Relaxed surfaces of TlNbO3 (Fd-3m)

Miller indices refer to the conventional cell with roughly a = 10.7 Å. A slab's termination, or an adsorbate's site, needn't be the most stable one. Unless it was free, the lattice is the bulk crystal's, which may come from another functional.

A (331) slab (20 Nb, 60 O and 20 Tl atoms), relaxed in PBEsol with the first 35 atoms held:
100
Lattice="7.5159 0 0 3.7579 16.3804 0 0 0 26.9723" pbc="T T F"
O 9.395 11.44 11.36
O 3.276 2.697 11.985
O 7.997 2.697 11.985
O 5.637 8.853 11.97
O 3.276 13.684 12.267
O 7.997 13.684 12.267
Tl 3.758 6.897 12.431
Tl 7.516 6.897 12.431
Tl 5.637 15.087 12.431
Nb 9.395 15.087 12.431
O 4.24 0.11 12.595
O 7.034 0.11 12.595
O 1.879 4.941 12.892
O 4.24 11.097 12.877
O 7.034 11.097 12.877
O 5.637 2.355 13.502
Nb 3.758 1.724 13.65
Nb 7.516 1.724 13.65
Nb 5.637 9.914 13.65
Tl 9.395 9.914 13.65
O 1.879 1.094 13.799
O 4.24 8.732 14.424
O 7.034 8.732 14.424
O 9.395 14.888 14.408
O 3.276 3.338 14.705
O 7.997 3.338 14.705
Nb 1.879 4.742 14.869
Tl 5.637 4.742 14.869
Tl 3.758 12.932 14.869
Tl 7.516 12.932 14.869
O 3.276 6.145 15.033
O 7.997 6.145 15.033
O 4.24 0.752 15.315
O 7.034 0.752 15.315
O 5.637 10.976 15.33
O 2.051 1.982 6.733
Tl 5.649 3.263 7.184
O 3.452 4.5 7.466
O 7.848 4.455 7.453
O 8.932 14.758 7.539
Nb 1.915 3.42 7.733
Tl 7.476 11.249 7.701
Tl 3.359 10.513 7.868
O 5.553 9.742 8.136
Tl 3.445 0.029 8.27
O 1.879 6.492 8.419
O 5.641 5.51 8.516
Tl 5.45 13.642 8.56
Nb 3.725 5.989 8.885
Nb 7.547 5.963 8.865
Nb 9.681 14.236 9.086
O 3.844 15.251 9.09
O 3.306 12.624 9.301
O 1.907 2.845 9.507
O 4.281 7.628 9.517
O 7.002 7.626 9.514
O 8.109 13.001 9.608
Tl 6.938 0.984 9.927
Nb 5.676 9.185 9.945
O 7.165 10.381 10.164
O 4.118 10.284 10.303
O 7.972 5.04 10.362
O 3.293 5.06 10.388
Tl 9.331 8.994 10.442
O 9.052 15.431 10.424
O 5.614 12.642 10.927
Nb 3.734 12.01 11.303
Nb 7.509 12.131 11.266
Nb 1.898 3.758 11.371
Tl 5.635 3.969 11.587
O 9.407 8.378 16.043
O 5.635 7.186 16.099
Nb 3.821 7.852 16.128
Nb 7.539 7.686 16.244
Nb 9.382 16.152 16.206
Tl 1.834 1.38 16.633
O 1.975 4.313 16.816
O 10.863 14.759 16.768
O 7.879 14.855 16.894
O 5.202 4.297 17.06
O 4.247 9.375 17.098
O 7.054 9.395 17.183
O 3.988 12.063 17.383
Nb 5.772 10.775 17.496
O 6.971 12.27 17.715
O 5.701 0.589 17.789
Nb 3.575 4.873 17.774
O 7.734 6.771 17.809
O 3.583 6.756 17.858
Tl 9.528 10.073 18.228
Nb 3.658 13.662 18.206
Tl 7.36 4.484 18.472
Nb 7.528 14.069 18.52
O 5.331 14.074 18.846
O 9.392 13.504 18.973
O 5.434 10.399 19.215
Tl 5.635 7.918 19.334
O 3.495 4.167 19.375
O 7.462 15.432 19.665
Tl 4.689 1.276 19.902

A (110) slab (12 Nb, 36 O and 12 Tl atoms), relaxed in PBEsol with the first 24 atoms held:
60
Lattice="7.5159 0 0 0 10.629 0 0 0 27.017" pbc="T T F"
Nb 1.879 2.657 11.63
Tl 5.637 2.657 11.63
Tl 1.879 7.972 11.63
Nb 5.637 7.972 11.63
O 0.482 3.986 12.111
O 3.276 3.986 12.111
O 4.24 6.643 12.111
O 7.034 6.643 12.111
Tl 0 0 13.508
Tl 3.758 0 13.508
O 1.879 2.01 13.508
O 5.637 4.667 13.508
Nb 0 5.315 13.508
Nb 3.758 5.315 13.508
O 1.879 5.962 13.508
O 5.637 8.619 13.508
O 0.482 3.986 14.906
O 3.276 3.986 14.906
O 4.24 6.643 14.906
O 7.034 6.643 14.906
Nb 1.879 2.657 15.387
Tl 5.637 2.657 15.387
Tl 1.879 7.972 15.387
Nb 5.637 7.972 15.387
Tl 5.637 2.134 7.059
O 0.453 3.439 7.273
O 3.305 3.439 7.273
Nb 1.879 2.606 7.972
O 0.531 0.925 8.256
O 3.227 0.925 8.256
O 5.637 0.284 9.51
Tl 0.063 5.778 9.636
Tl 3.695 5.778 9.636
Nb 0.078 0.059 9.819
Nb 3.68 0.059 9.819
O 1.879 3.222 9.8
O 1.879 9.831 9.826
O 5.637 7.122 9.882
O 4.209 9.236 11.078
O 7.065 9.236 11.078
O 0.426 1.316 11.16
O 3.332 1.316 11.16
O 0.426 1.316 15.857
O 3.332 1.316 15.857
O 4.209 9.236 15.939
O 7.065 9.236 15.939
O 5.637 7.122 17.135
Nb 0.078 0.059 17.198
Nb 3.68 0.059 17.198
O 1.879 3.222 17.217
O 1.879 9.831 17.191
Tl 0.063 5.778 17.381
Tl 3.695 5.778 17.381
O 5.637 0.284 17.507
O 0.531 0.925 18.761
O 3.227 0.925 18.761
Nb 1.879 2.606 19.045
O 0.453 3.439 19.744
O 3.305 3.439 19.744
Tl 5.637 2.134 19.958

A (331) slab (20 Nb, 60 O and 20 Tl atoms), relaxed in PBEsol with the first 40 atoms held:
100
Lattice="7.5159 0 0 3.7579 16.3804 0 0 0 26.6906" pbc="T T F"
O 5.637 10.976 11.063
Nb 1.879 2.155 11.212
Tl 5.637 2.155 11.212
Nb 3.758 10.346 11.212
Nb 7.516 10.346 11.212
O 9.395 9.715 11.36
O 0.482 0.973 11.985
O 3.276 0.973 11.985
O 5.637 7.129 11.97
O 3.276 11.959 12.267
O 7.997 11.959 12.267
Tl 3.758 5.173 12.431
Tl 7.516 5.173 12.431
Tl 5.637 13.363 12.431
Nb 9.395 13.363 12.431
O 7.997 14.767 12.595
O 10.792 14.767 12.595
O 1.879 3.217 12.892
O 4.24 9.373 12.877
O 7.034 9.373 12.877
O 5.637 0.63 13.502
Nb 0 0 13.65
Nb 3.758 0 13.65
Tl 1.879 8.19 13.65
Nb 5.637 8.19 13.65
O 5.637 15.75 13.799
O 4.24 7.008 14.424
O 7.034 7.008 14.424
O 9.395 13.164 14.408
O 0.482 1.614 14.705
O 3.276 1.614 14.705
Nb 1.879 3.017 14.869
Tl 5.637 3.017 14.869
Tl 3.758 11.208 14.869
Tl 7.516 11.208 14.869
O 3.276 4.421 15.033
O 7.997 4.421 15.033
O 5.637 9.252 15.33
O 7.997 15.408 15.315
O 10.792 15.408 15.315
Tl 5.637 2.117 6.525
O 0.455 0.7 6.989
O 3.303 0.7 6.989
O 3.232 3.357 7.387
O 8.042 3.357 7.387
Nb 1.879 1.693 7.525
Tl 3.571 9.282 7.757
Tl 7.702 9.282 7.757
O 3.319 13.369 8.021
O 7.955 13.369 8.021
O 5.637 8.225 8.138
Tl 5.637 12.116 8.214
O 5.637 3.753 8.802
Nb 3.7 4.322 8.903
Nb 7.574 4.322 8.903
O 1.879 5.085 8.943
Nb 9.395 12.62 8.944
Tl 3.586 15.618 8.957
Tl 7.687 15.618 8.957
O 1.879 1.294 9.394
O 4.317 6.054 9.389
O 6.957 6.054 9.389
O 3.238 11.137 9.489
O 8.036 11.137 9.489
Nb 5.637 7.473 9.868
O 4.079 8.627 10.233
O 7.195 8.627 10.233
O 9.395 13.704 10.436
O 3.324 3.355 10.479
O 7.95 3.355 10.479
Tl 1.879 7.23 10.5
O 1.879 6.712 15.916
Nb 3.743 6.021 16.109
Nb 7.531 6.021 16.109
Nb 9.395 14.436 16.14
Tl 5.637 14.649 16.214
O 5.637 5.392 16.3
O 1.879 2.614 16.825
O 3.353 13.074 17.055
O 7.921 13.074 17.055
O 4.231 7.613 17.228
O 7.043 7.613 17.228
Nb 5.637 8.853 17.338
O 3.851 10.397 17.289
O 7.423 10.397 17.289
O 9.395 15.394 17.685
O 3.177 5.213 17.774
O 8.097 5.213 17.774
Tl 3.689 0.842 17.903
Tl 7.585 0.842 17.903
Nb 3.734 11.834 18.318
Nb 7.54 11.834 18.318
Nb 1.879 3.697 18.356
Tl 1.879 7.563 18.523
O 5.637 12.29 18.759
Tl 5.637 4.586 18.974
O 5.637 9.5 19.002
O 9.395 11.752 19.059
O 3.334 2.922 19.194
O 7.94 2.922 19.194

A (311) slab (16 Nb, 48 O and 16 Tl atoms), relaxed in PBEsol with the first 29 atoms held:
80
Lattice="7.5159 0 0 -3.7579 12.4636 0 0 0 27.5991" pbc="T T F"
O 0.482 4.968 11.807
O 3.276 4.968 11.807
O -1.879 6.522 11.786
O 0.482 0.436 12.608
O 3.276 0.436 12.608
Nb 1.879 3.966 12.803
Tl 5.637 3.966 12.803
Tl 0 10.198 12.803
Tl 3.758 10.198 12.803
O 0.482 7.496 12.998
O 3.276 7.496 12.998
O 5.637 1.409 13.82
O 0.482 2.964 13.8
O 3.276 2.964 13.8
O 1.879 5.389 14.19
Nb 0 1.133 14.405
Nb 3.758 1.133 14.405
Tl -1.879 7.365 14.405
Nb 1.879 7.365 14.405
O 1.879 9.341 14.621
O 1.879 0.857 14.991
O 0.482 11.766 15.011
O 3.276 11.766 15.011
O 0.482 7.234 15.813
O 3.276 7.234 15.813
Tl 0 4.532 16.008
Tl 3.758 4.532 16.008
Tl -1.879 10.764 16.008
Nb 1.879 10.764 16.008
O 5.682 5.601 6.865
O 1.664 0.275 7.342
O 3.749 2.077 7.573
O 5.641 0.003 7.838
Nb 3.612 0.377 8.038
O -1.938 8.338 8.03
Tl 1.877 6.682 8.083
Nb 3.791 12.35 8.207
Nb -1.92 6.482 8.351
O -0.534 10.728 8.507
O 4.062 10.607 8.614
O 4.032 5.92 9.306
Tl 0.566 3.514 9.421
O -0.367 6.033 9.365
Nb -1.722 9.677 9.476
O 3.352 0.675 9.823
O 0.318 0.765 9.787
Tl 4.241 3.347 9.797
Tl 1.86 9.717 9.814
O 4.272 8.508 10.475
O -0.51 8.603 10.475
O 1.848 7.116 10.583
O -1.939 11.128 10.845
O 1.886 2.536 11.286
Nb -0.019 6.769 11.331
Nb 3.688 6.862 11.271
Nb 1.883 0.564 11.355
Tl 5.639 0.346 11.53
O -0.508 1.827 16.06
O 4.292 1.807 16.076
O 0.424 9.76 16.823
O 3.3 9.829 17.005
O -1.869 8.199 17.108
O 1.727 12.079 17.418
Nb 5.597 1.605 17.782
Nb 0.036 8.047 17.777
Nb 3.785 8.026 17.767
Tl 1.703 2.206 17.878
O 5.723 3.622 17.865
O 1.881 7.593 18.048
O 4.113 6.076 18.269
O -0.406 6.233 18.526
O -0.357 1.293 18.758
Tl -0.41 11.386 18.81
O 4.155 1.453 18.876
Nb 5.608 5.18 18.974
O -0.023 9.024 19.343
Tl 3.311 11.252 19.4
O 3.936 8.666 19.452
Tl 1.874 7.637 20.608
O 5.477 4.881 20.672

A (111) slab (16 Nb, 48 O and 16 Tl atoms), relaxed in PBEsol with the first 28 atoms held:
80
Lattice="7.5159 0 0 0 13.0179 0 0 0 27.0534" pbc="T T F"
Nb 0 0 11.619
Nb 3.758 0 11.619
Nb 1.879 3.254 11.619
Tl 5.637 3.254 11.619
Nb 0 6.509 11.619
Nb 3.758 6.509 11.619
Tl 1.879 9.763 11.619
Nb 5.637 9.763 11.619
O 0.482 1.892 11.993
O 3.276 1.892 11.993
O 5.637 5.98 11.993
O 4.24 8.401 11.993
O 7.034 8.401 11.993
O 1.879 12.489 11.993
O 1.879 3.811 13.527
O 0.482 6.231 13.527
O 3.276 6.231 13.527
O 5.637 10.319 13.527
O 4.24 12.74 13.527
O 7.034 12.74 13.527
Tl 0 2.17 14.687
Tl 3.758 2.17 14.687
Nb 1.879 5.424 14.687
Tl 5.637 5.424 14.687
Tl 0 8.679 14.687
Tl 3.758 8.679 14.687
Tl 1.879 11.933 14.687
Nb 5.637 11.933 14.687
O 5.661 7.685 7.128
O 1.527 1.865 7.23
O 2.106 12.133 7.828
Tl 0.42 3.942 8.259
Tl 4.301 11.361 8.313
Tl 0.198 10.803 8.495
Nb 1.857 0.806 8.633
Tl 1.86 7.563 8.639
Tl 3.735 4.147 8.735
Tl 5.702 1.368 8.779
Nb 5.635 7.576 8.866
O 4.104 6.668 9.528
O 0.268 0.282 9.569
O 3.542 0.494 9.625
O 7.184 6.75 9.551
O 5.569 9.287 9.622
O 1.895 2.656 9.729
O 3.295 4.629 11.143
O 1.89 7.065 11.122
O 4.246 11.144 11.149
O 5.658 0.536 11.217
O 0.5 4.654 11.181
O 7.036 11.116 11.164
O 5.73 0.626 15.734
O 0.453 4.688 15.676
O 3.305 4.708 15.689
O 1.868 7.24 15.686
O 7.157 11.118 15.738
O 4.332 11.223 15.752
O 5.615 4.955 17.302
O 3.335 9.019 17.281
O 4.268 2.43 17.354
O 1.922 11.49 17.396
Nb 1.931 7.626 17.542
Nb 5.601 1.101 17.561
Nb 7.507 10.993 17.606
O 6.986 2.452 17.655
Nb 3.783 4.45 17.948
O 0.501 6.42 17.94
O 0.682 9.144 17.917
O 1.862 3.918 17.976
Nb 7.453 4.452 17.989
Nb 3.745 10.875 18.037
O 5.756 10.386 18.053
O 3.221 6.394 18.162
O 4.384 12.809 18.203
O 7.087 12.759 18.158
Tl 1.838 1.354 18.798
Tl 5.773 7.711 18.87
O 4.132 4.045 19.594
O 7.166 4.423 19.693
O 3.363 10.513 19.673
